Relaxed structures: Pbca PdS2(001) on C2/m As2Te3(001)

3 cells of PdS2(001) on 3 of As2Te3(001), with [1-10] along [1-10]; the film is strained by +0.5% and −3.8% in the plane and +3.8% along its normal. The learned potential PET-MAD placed the film on the substrate, for up to three pairs of terminations. DFT then relaxed up to 6 Å on each side of the interface, with the rest of the substrate held and the rest of the film rigid, and the same atoms of each slab alone.

The interface (36 As, 36 Pd, 72 S and 54 Te atoms), relaxed in r2SCAN+rVV10:
198
Lattice="2.0108 7.3267 0 -12.0649 0 0 0 0 67.2" pbc="T T F"
As -10.04 6.978 7.698
As -6.018 6.978 7.698
As -1.996 6.978 7.698
Te -8.04 2.103 8.545
Te -4.019 2.103 8.545
Te 0.003 2.103 8.545
Te -8.029 5.908 9.135
Te -4.007 5.908 9.135
Te 0.014 5.908 9.135
As -10.057 1.299 10.514
As -6.036 1.299 10.514
As -2.014 1.299 10.514
Te -10.053 3.805 11.611
Te -6.032 3.805 11.611
Te -2.01 3.805 11.611
Te -8.045 0.297 12.267
Te -4.023 0.297 12.267
Te -0.002 0.297 12.267
As -8.043 2.824 13.363
As -4.022 2.824 13.363
As 0 2.824 13.363
Te -8.043 5.442 14.823
Te -4.022 5.442 14.823
Te 0 5.442 14.823
Te -10.054 1.92 15.294
Te -6.032 1.92 15.294
Te -2.011 1.92 15.294
As -10.054 4.353 16.321
As -6.032 4.353 16.321
As -2.011 4.353 16.321
As -8.043 0.545 17.575
As -4.022 0.545 17.575
As 0 0.545 17.575
Te -8.043 2.978 18.601
Te -4.022 2.978 18.601
Te 0 2.978 18.601
Te -8.043 6.782 19.073
Te -4.022 6.782 19.073
Te 0 6.782 19.073
As -10.054 2.074 20.532
As -6.032 2.074 20.532
As -2.011 2.074 20.532
Te -10.054 4.606 21.617
Te -6.032 4.606 21.617
Te -2.011 4.606 21.617
Te -8.043 1.101 22.267
Te -4.022 1.101 22.267
Te 0 1.101 22.267
As -8.043 3.634 23.353
As -4.022 3.634 23.353
As 0 3.634 23.353
Te -8.043 6.252 24.812
Te -4.022 6.252 24.812
Te 0 6.252 24.812
Te -10.054 2.729 25.284
Te -6.032 2.729 25.284
Te -2.011 2.729 25.284
As -10.054 5.162 26.31
As -6.032 5.162 26.31
As -2.011 5.162 26.31
As -8.043 1.354 27.564
As -4.022 1.354 27.564
As 0 1.354 27.564
Te -8.043 3.788 28.59
Te -4.022 3.788 28.59
Te 0 3.788 28.59
Te -10.054 0.265 29.062
Te -6.032 0.265 29.062
Te -2.011 0.265 29.062
As -10.054 2.883 30.522
As -6.032 2.883 30.522
As -2.011 2.883 30.522
Te -10.05 5.382 31.655
Te -6.052 5.386 31.656
Te -2.037 5.39 31.651
Te -8.028 1.872 32.237
Te -0.002 1.87 32.227
Te -4.018 1.891 32.25
As -8.021 4.345 33.384
As 0.004 4.345 33.366
As -4.016 4.375 33.399
Te -8.05 7.077 34.633
Te -0.001 7.074 34.617
Te -4.02 7.096 34.672
Te -10.078 3.508 35.292
Te -2.027 3.569 35.315
Te -6.039 3.603 35.427
As -10.051 5.988 36.062
As -1.974 6.05 36.133
As -6.04 6.1 36.181
S -5.688 0.729 38.587
S -8.484 2.428 38.556
S -3.774 4.852 38.643
S -8.406 5.625 38.589
S -1.128 0.032 38.726
S -1.013 3.148 38.679
Pd -5.291 6.528 39.226
Pd -10.997 0.427 39.331
Pd -6.314 2.865 39.255
Pd -9.976 4.089 39.275
Pd -1.61 5.3 39.327
Pd -2.624 1.66 39.405
S -8.797 0.863 39.906
S -6.888 5.01 39.926
S -4.243 0.125 39.986
S 0.515 2.574 40.007
S -4.165 3.306 39.981
S 0.569 5.731 39.982
S -1.898 1.383 42.507
S -6.508 2.115 42.511
S -9.27 3.825 42.505
S -1.815 4.558 42.511
S -4.582 6.269 42.502
S -9.185 6.999 42.511
Pd -4.998 0.46 43.168
Pd -8.681 1.683 43.169
Pd -0.304 2.902 43.165
Pd -3.99 4.125 43.165
Pd -7.678 5.344 43.169
Pd 0.703 6.567 43.166
S -10.851 1.251 43.826
S -3.408 1.979 43.831
S -6.159 3.694 43.826
S -10.781 4.421 43.831
S -1.467 6.136 43.826
S -6.089 6.863 43.831
S -1.131 0.026 46.431
S -5.758 0.757 46.426
S -8.504 2.468 46.431
S -1.065 3.2 46.426
S -3.812 4.911 46.431
S -8.439 5.642 46.426
Pd -11.028 0.465 47.086
Pd -2.651 1.68 47.084
Pd -6.337 2.907 47.086
Pd -10.023 4.122 47.084
Pd -1.645 5.349 47.086
Pd -5.332 6.565 47.084
S -4.242 0.169 47.744
S -8.857 0.894 47.74
S 0.45 2.611 47.744
S -4.165 3.337 47.74
S -6.923 5.053 47.744
S 0.527 5.779 47.74
S -1.893 1.389 50.338
S -6.512 2.119 50.344
S -9.266 3.831 50.338
S -1.82 4.561 50.344
S -4.574 6.273 50.338
S -9.193 7.003 50.344
Pd -4.998 0.461 51.001
Pd -8.682 1.685 50.997
Pd -0.306 2.903 51.001
Pd -3.99 4.127 50.997
Pd -7.679 5.345 51.001
Pd 0.702 6.57 50.997
S -10.851 1.251 51.652
S -3.408 1.979 51.656
S -6.159 3.694 51.652
S -10.781 4.421 51.656
S -1.467 6.136 51.652
S -6.089 6.863 51.656
S -1.131 0.026 54.257
S -5.758 0.757 54.252
S -8.504 2.468 54.257
S -1.065 3.2 54.252
S -3.812 4.911 54.257
S -8.439 5.642 54.252
Pd -11.028 0.465 54.912
Pd -2.651 1.68 54.91
Pd -6.337 2.907 54.912
Pd -10.023 4.122 54.91
Pd -1.645 5.349 54.912
Pd -5.332 6.565 54.91
S -4.243 0.166 55.565
S -8.854 0.893 55.56
S 0.448 2.608 55.565
S -4.162 3.335 55.56
S -6.925 5.05 55.565
S 0.529 5.777 55.56
S -1.889 1.397 58.158
S -6.503 2.126 58.162
S -9.262 3.839 58.158
S -1.811 4.568 58.162
S -4.57 6.281 58.158
S -9.184 7.01 58.162
Pd -4.985 0.474 58.798
Pd -8.679 1.69 58.795
Pd -0.293 2.917 58.798
Pd -3.987 4.133 58.795
Pd -7.666 5.359 58.798
Pd 0.705 6.575 58.795
S -10.851 1.261 59.472
S -3.396 1.994 59.482
S -6.159 3.703 59.472
S -10.769 4.436 59.482
S -1.468 6.146 59.472
S -6.077 6.878 59.482

The strained slab of Pbca PdS2(001) alone (36 Pd and 72 S atoms), relaxed in r2SCAN+rVV10:
108
Lattice="2.0108 7.3267 0 -12.0649 0 0 0 0 34.56" pbc="T T F"
S -1.138 0.018 6.849
S -5.747 0.75 6.843
S -8.511 2.46 6.849
S -1.055 3.192 6.843
S -3.819 4.902 6.849
S -8.428 5.634 6.843
Pd -11.034 0.44 7.542
Pd -2.636 1.672 7.543
Pd -6.342 2.882 7.542
Pd -10.009 4.114 7.542
Pd -1.651 5.324 7.542
Pd -5.318 6.556 7.543
S -4.242 0.15 8.18
S -8.851 0.882 8.172
S 0.449 2.592 8.179
S -4.159 3.324 8.173
S -6.924 5.034 8.18
S 0.533 5.766 8.172
S -1.908 1.382 10.743
S -9.281 3.824 10.743
S -4.589 6.266 10.743
S -6.516 2.113 10.75
S -1.824 4.555 10.75
S -9.197 6.998 10.75
Pd -5.006 0.458 11.406
Pd -8.691 1.681 11.406
Pd -0.314 2.9 11.406
Pd -3.999 4.123 11.406
Pd -7.688 5.343 11.406
Pd 0.693 6.566 11.406
S -10.861 1.25 12.065
S -3.418 1.977 12.069
S -6.169 3.692 12.065
S -10.791 4.419 12.069
S -1.477 6.134 12.065
S -6.099 6.862 12.069
S -1.14 0.025 14.67
S -5.767 0.756 14.664
S -8.513 2.467 14.67
S -1.075 3.198 14.664
S -3.821 4.909 14.67
S -8.448 5.64 14.664
Pd -11.038 0.463 15.325
Pd -2.66 1.679 15.323
Pd -6.346 2.906 15.325
Pd -10.033 4.121 15.323
Pd -1.654 5.348 15.325
Pd -5.341 6.563 15.323
S -4.252 0.167 15.983
S -8.866 0.893 15.978
S 0.441 2.61 15.983
S -4.174 3.335 15.978
S -6.933 5.052 15.983
S 0.518 5.777 15.978
S -1.902 1.387 18.576
S -6.522 2.118 18.583
S -9.275 3.829 18.576
S -1.83 4.56 18.583
S -4.583 6.272 18.576
S -9.203 7.002 18.583
Pd -5.008 0.459 19.239
Pd -8.691 1.684 19.235
Pd -0.316 2.902 19.239
Pd -4 4.126 19.235
Pd -7.689 5.344 19.239
Pd 0.692 6.568 19.235
S -10.861 1.25 19.89
S -3.418 1.977 19.895
S -6.169 3.692 19.89
S -10.791 4.419 19.895
S -1.477 6.134 19.89
S -6.099 6.862 19.895
S -1.14 0.025 22.495
S -5.767 0.756 22.49
S -8.513 2.467 22.495
S -1.075 3.198 22.49
S -3.821 4.909 22.495
S -8.448 5.64 22.49
Pd -2.66 1.679 23.148
Pd -10.033 4.121 23.148
Pd -5.341 6.563 23.148
Pd -11.038 0.463 23.15
Pd -6.346 2.906 23.15
Pd -1.654 5.348 23.15
S -4.253 0.164 23.803
S -8.864 0.891 23.799
S 0.439 2.607 23.803
S -4.172 3.333 23.799
S -6.934 5.049 23.803
S 0.52 5.776 23.799
S -1.899 1.395 26.396
S -6.512 2.124 26.4
S -9.272 3.837 26.396
S -1.82 4.567 26.4
S -4.58 6.28 26.396
S -9.194 7.009 26.4
Pd -4.995 0.473 27.037
Pd -8.688 1.689 27.033
Pd -0.303 2.915 27.037
Pd -3.996 4.131 27.033
Pd -7.676 5.357 27.037
Pd 0.696 6.573 27.033
S -10.861 1.26 27.71
S -3.406 1.993 27.721
S -6.169 3.702 27.71
S -10.779 4.435 27.721
S -1.477 6.144 27.71
S -6.087 6.877 27.721
